Relaxed structures: amorphous Si50Al33Sr17 oxide

A learned potential made each cell by melting and quenching, and DFT then relaxed it at 0 K.

A cell of the glass, with its volume free (Al12O62Si19Sr6), relaxed in r2SCAN+rVV10:
99
Lattice="11.0418 0 0 0 11.0418 0 0 0 11.0418" pbc="T T T"
O 8.033 7.932 0.115
Al 9.778 8.246 0.192
O 5.835 6.525 0.307
Si 1.405 6.661 0.265
O 8.015 10.978 0.294
O 1.024 2.924 0.541
O 10.89 6.97 0.505
Sr 3.73 4.57 0.577
Si 7.46 6.54 0.704
O 9.241 2.326 0.835
Si 10.546 3.44 0.829
Si 2.149 1.796 0.933
O 1.809 0.254 1.094
Al 2.284 9.637 1.381
O 4.037 9.585 1.412
O 2.229 6.087 1.498
O 9.642 9.091 1.756
Al 8.144 10.067 1.811
O 10.182 4.438 2.002
O 2.987 2.528 2.158
O 7.865 6.27 2.239
O 6.564 9.49 2.229
Al 9.284 1.821 2.585
O 10.995 1.871 2.636
O 1.383 8.886 2.654
Si 5.003 9.351 2.706
Al 9.449 5.648 3.034
Al 10.756 8.522 3.047
O 8.8 0.142 3.089
O 10.596 6.861 3.434
O 4.673 7.97 3.449
O 3.859 4.646 3.497
Si 3.101 3.259 3.636
O 8.265 2.563 3.699
Sr 2.408 6.759 3.697
O 4.669 10.655 3.714
Al 0.782 1.681 4.117
Sr 6.184 6.259 4.178
O 2.12 0.476 4.256
O 1.699 3.162 4.425
O 4.135 2.149 4.456
O 8.686 4.993 4.474
O 10.27 9.468 4.469
Si 3.698 0.521 4.585
Si 9.449 10.845 4.603
Si 8.008 3.592 4.887
O 6.407 3.884 4.936
O 10.549 0.901 5.085
Al 5.239 2.917 5.737
O 8.222 10.705 5.663
O 1.872 7.764 5.787
Sr 1.22 9.967 5.993
O 7.201 8.272 6.089
O 3.783 0.095 6.184
O 5.989 1.478 6.3
O 8.438 2.928 6.335
O 5.73 6.003 6.613
Si 7.46 9.72 6.684
O 8.69 6.3 6.891
O 4.224 3.546 6.963
Si 5.112 0.46 7.13
Al 7.079 6.896 7.188
Si 1.842 6.976 7.153
O 2.914 5.814 7.306
O 0.425 6.073 7.287
O 6.022 10.167 7.328
O 10.358 8.338 7.414
Al 4.51 5.152 7.48
Si 10.013 6.747 7.613
O 10.758 10.799 7.804
O 10.494 2.461 7.871
Si 8.84 2.751 7.88
O 8.301 9.725 8.128
O 2 8.131 8.331
O 1.715 1.396 8.447
Si 9.9 9.535 8.407
Sr 1.497 4.055 8.482
O 4.687 0.87 8.616
Si 0.125 1.142 8.603
O 8.545 4.195 8.561
O 8.245 1.651 8.931
O 6.627 7.311 8.863
O 9.746 6.442 9.206
O 4.805 5.319 9.253
Al 3.131 0.863 9.379
Si 2.824 8.622 9.631
O 2.987 10.197 9.636
Si 5.408 6.724 9.746
O 4.317 7.954 9.725
Si 9.158 5.041 9.782
O 10.199 9.277 9.925
Sr 6.309 9.819 9.959
O 10.62 0.981 10.082
O 1.889 5.779 10.055
O 10.368 4.155 10.383
Al 8.939 1.169 10.511
O 3.19 2.003 10.71
O 8.022 5.28 10.88
O 2.007 8.307 11.037

A cell of the glass, with its volume free (Al12O61Si18Sr7), relaxed in r2SCAN+rVV10:
98
Lattice="11.0784 0 0 0 11.0784 0 0 0 11.0784" pbc="T T T"
O 6.21 5.322 0.048
Si 7.678 1.057 0.142
Si 1.369 5.766 0.151
O 6.147 0.611 0.312
Al 2.645 0.655 0.681
O 8.325 6.742 0.661
O 10.08 8.615 0.694
Si 9.899 7.075 0.937
Si 5.448 10.26 0.854
O 10.209 3.438 1.082
O 3.96 10.775 1.3
O 8.563 1.309 1.492
O 5.002 3.361 1.548
O 1.152 11.072 1.594
Al 6.234 4.602 1.723
O 1.726 5.887 1.689
Si 8.979 2.838 1.978
O 7.736 3.812 2.046
O 2.723 2.004 2.074
O 6.178 9.896 2.255
O 10.338 6.679 2.452
Sr 8.245 8.977 2.63
Si 4.056 2.699 2.685
O 1.285 8.688 2.689
O 5.91 5.839 2.823
Al 0.952 7.027 2.849
Sr 1.05 3.596 2.856
Si 0.838 10.212 2.943
O 10.329 10.259 3.398
O 9.705 2.671 3.463
O 3.875 7.92 3.52
O 4.858 1.672 3.681
O 3.469 3.869 3.693
Sr 4.233 10.341 3.681
Al 5.355 7.003 3.867
O 1.68 6.426 4.316
O 1.669 10.682 4.334
O 6.573 8.059 4.486
O 7.525 1.517 4.565
Si 2.989 7.273 4.748
Si 8.946 2.195 4.877
Al 5.931 2.026 5.011
Al 9.864 10.45 5.084
Al 4.22 4.474 5.162
O 4.27 6.258 5.196
O 8.303 9.72 5.264
O 5.857 3.778 5.369
O 9.986 1.076 5.497
Si 6.924 9.016 5.725
O 8.758 3.467 5.837
O 2.647 8.443 5.794
Al 1.596 9.814 5.899
O 5.672 10.07 5.925
O 10.948 9.409 6.064
O 3.122 4.138 6.432
O 5.346 1.421 6.546
Al 7.254 4.177 6.473
O 7.277 5.88 6.573
Si 5.573 0.007 7.241
O 6.977 8.323 7.185
O 1.92 10.654 7.43
O 9.353 7.241 7.499
Sr 0.14 1.907 7.555
Si 7.786 6.966 7.605
Al 10.31 8.651 7.567
O 1.957 6.068 7.839
Si 2.876 4.665 7.918
O 7.074 3.6 8.087
O 6.933 10.92 8.094
O 8.946 1.482 8.227
O 9.537 10.031 8.273
O 4.389 10.739 8.275
O 2.013 3.364 8.519
O 3.074 8.501 8.609
Si 8.422 0.04 8.665
O 0.519 8.249 8.677
Si 2.915 10.187 8.672
Si 1.862 7.401 8.754
O 10.235 3.579 8.937
O 4.096 4.95 8.9
Al 8.495 3.097 8.951
O 7.298 6.73 9.188
Sr 4.868 7.188 9.845
Sr 5.309 3.063 9.897
Si 1.794 2.738 10.016
O 0.626 1.67 10.062
O 2.391 10.612 10.126
O 8.617 4.694 10.216
O 2.156 6.807 10.295
O 8.462 11.001 10.325
O 7.645 2.405 10.377
Si 7.62 5.868 10.547
O 3.121 2.089 10.629
Al 10.294 4.208 10.557
Sr 11.008 10.395 10.551
O 1.287 4.175 10.814
O 5.496 9.111 10.851
O 10.802 6.024 11.007

A cell of the glass, with its volume free (Al12O62Si19Sr6), relaxed in r2SCAN+rVV10:
99
Lattice="11.1002 0 0 0 11.1002 0 0 0 11.1002" pbc="T T T"
O 3.92 8.344 0.132
O 1.412 8.827 0.209
Si 5.264 9.174 0.295
O 8.942 4.835 0.441
Si 7.416 4.252 0.527
O 7.931 10.072 0.457
O 10.014 0.8 0.579
Sr 6.685 1.132 0.639
O 2.6 3.893 0.614
Al 7.957 8.335 0.646
O 0.35 5.416 0.806
O 6.318 5.412 0.771
Si 1.978 5.367 0.919
Si 10.156 4.734 1.535
O 5.373 9.734 1.805
O 7.48 3.245 1.867
O 10.49 3.275 1.998
Al 10.419 1.559 2.069
Sr 0.194 8.093 2.124
O 7.517 7.446 2.181
O 0.903 0.802 2.298
O 2.24 6.197 2.329
Al 6.18 6.268 2.299
O 4.685 7.008 2.677
O 5.326 2.437 2.833
O 9.833 5.726 2.812
O 9.195 9.3 2.895
O 7.171 11.076 3.046
O 9.443 0.968 3.342
Si 6.597 3.431 3.26
Si 3.254 7.067 3.338
Si 5.861 10.132 3.294
O 6.367 4.995 3.467
O 2.838 1.874 3.558
O 2.681 8.573 3.628
Si 8.705 10.726 3.6
Al 8.004 8.221 3.717
Si 1.42 1.103 3.823
O 4.705 0.028 3.87
Si 4.357 1.648 3.911
O 6.38 8.875 4.177
Si 9.951 5.985 4.434
O 0.374 2.036 4.586
O 0.327 6.757 4.559
O 1.65 10.845 4.627
O 7.178 2.843 4.658
O 8.737 7.028 4.794
O 3.064 6.478 4.858
O 1.533 4.428 4.971
Al 2.562 9.517 5.136
O 8.605 10.119 5.107
O 4.696 2.311 5.352
O 9.962 4.696 5.398
Si 1.599 5.95 5.359
Al 0.204 3.462 5.492
Si 6.237 2.342 5.91
O 6.498 0.719 6.029
O 3.821 10.204 6.338
Al 7.939 10.841 6.531
O 1.668 9.131 6.761
O 1.35 6.293 6.923
Sr 7.326 7.378 6.995
Al 5.382 10.762 6.968
O 8.999 0.928 7.147
O 0.355 3.353 7.25
O 6.387 3.081 7.276
O 6.762 9.719 7.279
O 1.712 1.061 7.364
Al 2.442 10.615 7.487
Al 1.543 7.738 7.866
Si 0.929 2.18 8.19
Sr 10.203 5.329 8.242
O 4.878 0.713 8.263
O 9.084 7.682 8.421
Si 9.163 1.704 8.54
O 8.823 3.295 8.479
O 6.979 5.566 8.495
Al 7.119 3.853 8.638
O 2.919 7.91 8.937
O 10.749 1.542 8.998
O 0.355 7.518 9.149
O 2.805 10.627 9.239
O 1.779 2.78 9.463
O 4.193 4.057 9.54
Si 4.143 0.371 9.625
O 8.24 0.936 9.64
Si 10.041 8.244 9.583
O 10.228 9.864 9.701
Sr 5.04 6.187 9.821
Si 3.146 3.179 10.284
O 6.949 3.358 10.384
Si 2.502 7.958 10.526
O 5.159 10.568 10.536
O 3.752 1.627 10.629
Al 9.128 10.879 10.612
O 2.5 6.328 10.837
O 6.388 8.119 10.92
Sr 1.122 0.163 10.966
O 9.507 7.783 11.098

A cell of the glass, with its volume free (Al12O60Si18Sr6), relaxed in r2SCAN+rVV10:
96
Lattice="11.1561 0 0 0 11.1561 0 0 0 11.1561" pbc="T T T"
O 7.362 2.623 0.002
O 6.491 11.136 0
O 2.865 3.116 0.171
Si 6.972 9.634 0.192
Sr 10.124 7.56 0.479
O 4.997 1.967 0.71
O 8.507 9.653 0.806
Al 0.808 1.046 0.851
Si 9.278 11.132 0.856
Al 6.396 6.166 1.127
O 3.504 7.958 1.138
O 5.516 4.618 1.205
O 6.042 8.843 1.19
O 10.81 10.88 1.237
Al 6.612 1.22 1.252
Si 3.414 2.178 1.348
O 11.017 2.438 1.372
Si 2.265 6.915 1.4
O 8.074 6.272 1.49
O 2.412 0.899 1.661
O 8.472 1.083 1.803
O 2.847 5.509 1.882
Si 4.761 8.364 2.027
Al 9.644 2.473 2.443
Al 4.178 4.606 2.497
O 1.296 7.541 2.521
O 8.903 4.013 2.58
O 5.473 6.968 2.573
O 3.683 2.939 2.743
O 5.918 0.683 2.754
Si 8.707 5.593 2.865
O 10.105 6.411 3.006
O 4.305 9.564 3.004
Si 5.182 10.796 3.729
O 10.041 1.774 3.944
Al 0.207 7.256 3.891
Sr 1.936 10.763 3.94
O 4.929 4.859 4.034
O 7.645 5.871 4.044
Al 5.97 6.212 4.226
O 11.153 8.978 4.25
O 6.376 9.949 4.423
O 4.117 0.343 4.675
Sr 4.783 2.686 5.089
O 8.795 9.607 5.202
Si 10.672 1.566 5.376
O 1.046 2.131 5.471
O 0.477 6.714 5.497
O 5.497 7.258 5.484
Si 10.379 9.612 5.505
O 10.994 11.121 5.503
Si 7.357 10.101 5.67
O 7.364 0.432 6.316
O 9.699 2.114 6.534
O 1.095 4.515 6.476
O 6.732 3.147 6.616
Si 1.647 3.045 6.714
Al 8.021 1.973 6.798
O 3.228 2.869 6.831
Si 5.474 8.074 6.83
Si 0.452 5.939 6.905
O 6.716 9.194 6.873
O 4.103 8.901 7.036
O 10.623 8.981 6.968
O 10.07 5.722 7.471
O 1.758 10.016 7.723
O 1.034 2.514 8.125
O 1.325 6.508 8.145
O 5.835 7.171 8.135
Si 0.203 9.74 8.226
Al 6.705 3.664 8.279
Si 3.242 9.573 8.287
O 10.592 11.137 8.417
O 7.669 1.975 8.639
Sr 6.347 10.983 8.602
O 7.976 4.676 8.787
O 4.054 10.885 8.755
Si 9.215 5.732 8.855
Al 11.123 1.499 9.049
O 8.389 7.17 9.035
Sr 3.228 1.944 9.15
O 5.37 3.482 9.364
Si 6.826 7.357 9.394
O 3.033 8.447 9.41
Al 1.561 7.537 9.513
O 0.221 8.735 9.515
O 9.948 2.721 9.708
O 6.871 8.961 9.877
Si 8.518 2.095 10.062
O 10.125 5.657 10.171
O 1.092 1.183 10.33
O 8.964 0.578 10.521
O 6.232 6.54 10.623
Sr 0.654 4.132 10.88
Al 5.676 3.428 11.057
O 1.448 6.756 11.138

A cell of the glass, with its volume free (Al12O60Si18Sr6), relaxed in r2SCAN+rVV10:
96
Lattice="11.2473 0 0 0 11.2473 0 0 0 11.2473" pbc="T T T"
Al 11.03 3.095 0.066
Al 2.305 5.072 0.128
O 1.21 6.441 0.383
Al 10.867 7.143 0.382
O 3.558 3.572 0.472
O 4.86 8.439 0.636
O 11.121 8.844 0.636
O 1.108 3.872 0.896
Si 10.396 10.249 0.85
O 8.332 4.896 1.024
O 3.797 5.901 0.995
O 9.756 2.627 1.203
Si 8.263 3.283 1.19
O 7.18 7.218 1.309
O 8.888 10.275 1.445
O 0.04 0.05 1.659
Si 4.143 4.461 1.706
Sr 2.579 7.912 1.904
O 5.703 4.242 2.044
Si 8.281 6.219 1.972
O 9.818 6.875 2.001
Al 6.045 8.456 1.959
O 6.306 10.23 2.118
O 2.126 1.612 2.224
Al 1.83 3.275 2.453
O 2.741 10.156 2.533
Al 1.492 0.063 2.64
O 7.742 2.806 2.671
Al 7.896 10.219 2.837
O 3.163 4.269 2.966
O 5.326 1.775 3.119
Si 6.16 3.097 3.193
O 4.968 7.811 3.213
O 7.942 5.723 3.443
Sr 10.139 1.798 3.544
O 7.634 8.608 3.475
O 10.999 9.009 3.598
O 0.619 3.582 3.701
Al 10.478 7.353 3.668
O 0.611 6.295 3.818
Sr 4.548 10.975 3.754
O 8.498 11.188 4.165
O 0.735 0.117 4.253
O 6.214 3.87 4.6
Si 0.636 4.908 4.649
Si 4.981 7.487 4.778
Si 0.297 9.907 4.846
Al 7.156 5.262 4.908
O 9.337 7.354 5.017
Si 7.922 8.066 4.972
O 4.186 6.123 5.129
O 6.561 7.077 5.259
O 10.514 4.779 5.488
O 4.357 8.751 5.552
O 1.477 9.09 5.558
O 1.89 4.905 5.689
Si 8.753 10.659 5.705
O 10.307 10.26 5.885
O 7.803 9.353 5.968
O 8.023 5.083 6.349
Si 3.199 5.579 6.3
Al 2.858 8.724 6.488
O 8.318 0.624 6.66
Si 9.497 4.624 6.725
O 9.461 2.994 6.935
O 2.83 6.975 7.164
O 3.944 4.618 7.343
Si 8.881 1.719 7.72
O 2.975 9.789 7.819
O 10.013 5.442 8.015
O 10.135 1.004 8.449
O 7.679 2.065 8.735
Si 3.854 3.983 8.87
O 3.129 2.616 9.041
Al 2.863 6.986 8.989
Si 2.141 9.656 9.18
O 1.615 8.138 9.346
O 1.017 10.804 9.257
O 5.395 4.049 9.444
O 7.875 4.969 9.516
O 4.373 7.746 9.496
Al 7.039 3.433 9.618
O 2.937 5.29 9.618
Si 9.481 5.323 9.561
Si 11.042 0.511 9.67
O 5.861 10.034 10
O 10.258 4.055 10.155
O 9.752 6.667 10.4
Si 4.649 9.117 10.414
O 3.201 9.969 10.43
O 0.457 1.702 10.514
O 10.011 10.906 10.609
Sr 5.922 6.207 10.715
Sr 7.476 0.147 10.855
Sr 2.897 1.344 11.002
O 7.321 2.71 11.245

A cell of the glass, with its volume free (Al12O60Si18Sr6), relaxed in r2SCAN+rVV10:
96
Lattice="11.1109 0 0 0 11.1109 0 0 0 11.1109" pbc="T T T"
O 10.813 3.194 0.247
O 8.643 10.386 0.184
Si 2.645 7.694 0.423
O 3.028 6.163 0.797
Si 9.333 3.206 0.882
O 10.656 6.048 0.933
O 8.781 1.712 1.153
O 5.185 7.963 1.452
Sr 4.878 10.864 1.499
O 7.691 8.178 1.709
O 2.515 8.616 1.724
O 6.406 5.694 1.898
Al 8.272 9.838 1.921
O 4.206 4.192 2.008
Si 2.931 5.211 2.085
O 6.558 3.098 2.271
O 1.511 4.453 2.254
Si 6.471 7.325 2.313
O 9.686 3.769 2.39
Al 10.948 5.127 2.38
O 7.116 11.106 2.391
Si 5.731 4.402 2.718
Al 6.806 1.558 3.142
O 9.494 9.72 3.131
O 0.968 10.119 3.11
Si 2.314 9.302 3.196
O 10.555 0.981 3.539
O 3.114 6.019 3.472
O 3.587 10.254 3.455
Al 9.876 2.513 3.73
O 5.207 1.288 3.792
O 10.716 5.973 3.83
Si 10.677 10.528 3.814
O 6.223 7.442 3.88
O 8.168 2.129 4.274
O 5.517 4.757 4.252
O 2.225 8.263 4.428
Sr 2.253 3.566 4.551
Al 4.118 0.294 4.683
O 10.962 3.363 4.732
Si 2.788 6.819 4.871
Al 5.717 6.307 5.102
O 2.643 1.083 5.269
Si 10.974 6.137 5.404
O 10.842 10.193 5.456
O 1.552 6.002 5.555
O 4.131 6.812 5.726
O 10.355 7.607 5.726
Si 7.932 2.09 5.921
O 7.287 0.632 6.215
O 4.798 10.73 6.16
O 6.911 3.278 6.287
O 6.884 5.999 6.368
Al 10.69 3.415 6.514
O 10.432 5.132 6.531
Si 10.806 8.931 6.492
Si 2.474 1.758 6.739
O 9.33 2.259 6.692
O 3.576 2.957 6.735
O 1.025 2.445 6.847
Si 6.003 0.153 7.078
Si 6.894 4.652 7.22
O 1.055 8.531 7.353
O 9.908 9.355 7.833
O 2.656 0.809 8.025
Al 4.727 2.989 8.042
O 5.566 1.381 8.099
O 5.526 4.512 8.081
O 8.027 4.439 8.339
Sr 3.069 9.544 8.339
O 6.315 10.195 8.266
Sr 10.908 0.696 8.401
O 10.541 3.346 8.74
Al 0.158 8.7 8.969
Al 8.851 3.253 9.248
Sr 8.016 8.509 9.397
O 0.971 10.09 9.531
O 8.835 1.483 9.63
O 10.283 7.313 9.617
Al 5.675 0.047 9.698
Al 3.052 1.55 9.659
O 4.121 2.924 9.667
O 1.518 2.308 9.918
Si 0.493 3.521 9.978
O 0.873 5.102 9.973
O 3.978 0.178 10.231
O 6.178 7.004 10.184
O 3.759 8.225 10.47
Sr 5.908 4.592 10.584
Si 0.123 6.421 10.607
O 1.305 7.582 10.651
O 5.958 9.607 10.681
O 6.599 1.033 10.816
O 8.396 3.913 10.883
Si 5.362 8.137 10.933
Si 8.195 0.812 11.005
